Relaxed crystal structures

Li2BaPt3 (P6/mmm), relaxed in r2SCAN:
{"group": "P6/mmm", "cell": {"a": 5.517, "c": 4.096}, "sites": [["Li", "2c", "1/3", "2/3", 0], ["Ba", "1a", 0, 0, 0], ["Pt", "3g", 0.5, 0, 0.5]]}

BaMg2Pt3 (P6/mmm), relaxed in r2SCAN:
{"group": "P6/mmm", "cell": {"a": 5.796, "c": 4.152}, "sites": [["Mg", "2c", "1/3", "2/3", 0], ["Ba", "1a", 0, 0, 0], ["Pt", "3g", 0.5, 0, 0.5]]}

Li2LaPt3 (P6/mmm), relaxed in r2SCAN:
{"group": "P6/mmm", "cell": {"a": 5.466, "c": 3.918}, "sites": [["Li", "2c", "1/3", "2/3", 0], ["La", "1a", 0, 0, 0], ["Pt", "3g", 0.5, 0, 0.5]]}

Li2ThPt3 (P6/mmm), relaxed in r2SCAN:
{"group": "P6/mmm", "cell": {"a": 5.457, "c": 3.818}, "sites": [["Li", "2c", "1/3", "2/3", 0], ["Th", "1a", 0, 0, 0], ["Pt", "3g", 0.5, 0, 0.5]]}

Li2YPt3 (P6/mmm), relaxed in r2SCAN:
{"group": "P6/mmm", "cell": {"a": 5.404, "c": 3.815}, "sites": [["Li", "2c", "1/3", "2/3", 0], ["Y", "1a", 0, 0, 0], ["Pt", "3g", 0.5, 0, 0.5]]}

Li2AcPt3 (P6/mmm), relaxed in r2SCAN:
{"group": "P6/mmm", "cell": {"a": 5.525, "c": 3.971}, "sites": [["Li", "2c", "1/3", "2/3", 0], ["Ac", "1a", 0, 0, 0], ["Pt", "3g", 0.5, 0, 0.5]]}

SrPt3Al2 (P6/mmm), relaxed in r2SCAN:
{"group": "P6/mmm", "cell": {"a": 5.69, "c": 3.902}, "sites": [["Al", "2c", "1/3", "2/3", 0], ["Sr", "1a", 0, 0, 0], ["Pt", "3g", 0.5, 0, 0.5]]}

BaPt3Al2 (P6/mmm), relaxed in r2SCAN:
{"group": "P6/mmm", "cell": {"a": 5.807, "c": 3.906}, "sites": [["Al", "2c", "1/3", "2/3", 0], ["Ba", "1a", 0, 0, 0], ["Pt", "3g", 0.5, 0, 0.5]]}

LaMg2Pt3 (P6/mmm), relaxed in r2SCAN:
{"group": "P6/mmm", "cell": {"a": 5.683, "c": 4.101}, "sites": [["Mg", "2c", "1/3", "2/3", 0], ["La", "1a", 0, 0, 0], ["Pt", "3g", 0.5, 0, 0.5]]}

YPt3Be2 (P6/mmm), relaxed in r2SCAN:
{"group": "P6/mmm", "cell": {"a": 5.431, "c": 3.496}, "sites": [["Be", "2c", "1/3", "2/3", 0], ["Y", "1a", 0, 0, 0], ["Pt", "3g", 0.5, 0, 0.5]]}

ThPt3Be2 (P6/mmm), relaxed in PBEsol:
{"group": "P6/mmm", "cell": {"a": 5.449, "c": 3.536}, "sites": [["Be", "2c", "1/3", "2/3", 0], ["Th", "1a", 0, 0, 0], ["Pt", "3g", 0.5, 0, 0.5]]}

ThPt3Be2 (P6/mmm), relaxed in r2SCAN:
{"group": "P6/mmm", "cell": {"a": 5.482, "c": 3.569}, "sites": [["Be", "2c", "1/3", "2/3", 0], ["Th", "1a", 0, 0, 0], ["Pt", "3g", 0.5, 0, 0.5]]}

YPt3Be2 (P6/mmm), relaxed in PBEsol:
{"group": "P6/mmm", "cell": {"a": 5.398, "c": 3.484}, "sites": [["Be", "2c", "1/3", "2/3", 0], ["Y", "1a", 0, 0, 0], ["Pt", "3g", 0.5, 0, 0.5]]}

LaPt3Be2 (P6/mmm), relaxed in PBEsol:
{"group": "P6/mmm", "cell": {"a": 5.477, "c": 3.535}, "sites": [["Be", "2c", "1/3", "2/3", 0], ["La", "1a", 0, 0, 0], ["Pt", "3g", 0.5, 0, 0.5]]}

LaPt3Be2 (Cmmm), relaxed in r2SCAN:
{"group": "Cmmm", "cell": {"a": 5.07, "b": 10.018, "c": 3.863}, "sites": [["La", "2a", 0, 0, 0], ["Pt", "4i", 0, 0.3013, 0], ["Pt", "2c", 0.5, 0, 0.5], ["Be", "4f", 0.25, 0.25, 0.5]]}

LaPt3Be2 (Imm2), relaxed in r2SCAN:
{"group": "Imm2", "cell": {"a": 5.413, "b": 5.521, "c": 6.41}, "sites": [["La", "2a", 0, 0, 0], ["Pt", "2b", 0, 0.5, 0.1993], ["Pt", "4d", 0, 0.2493, 0.5932], ["Be", "4c", 0.2937, 0, 0.3966]]}
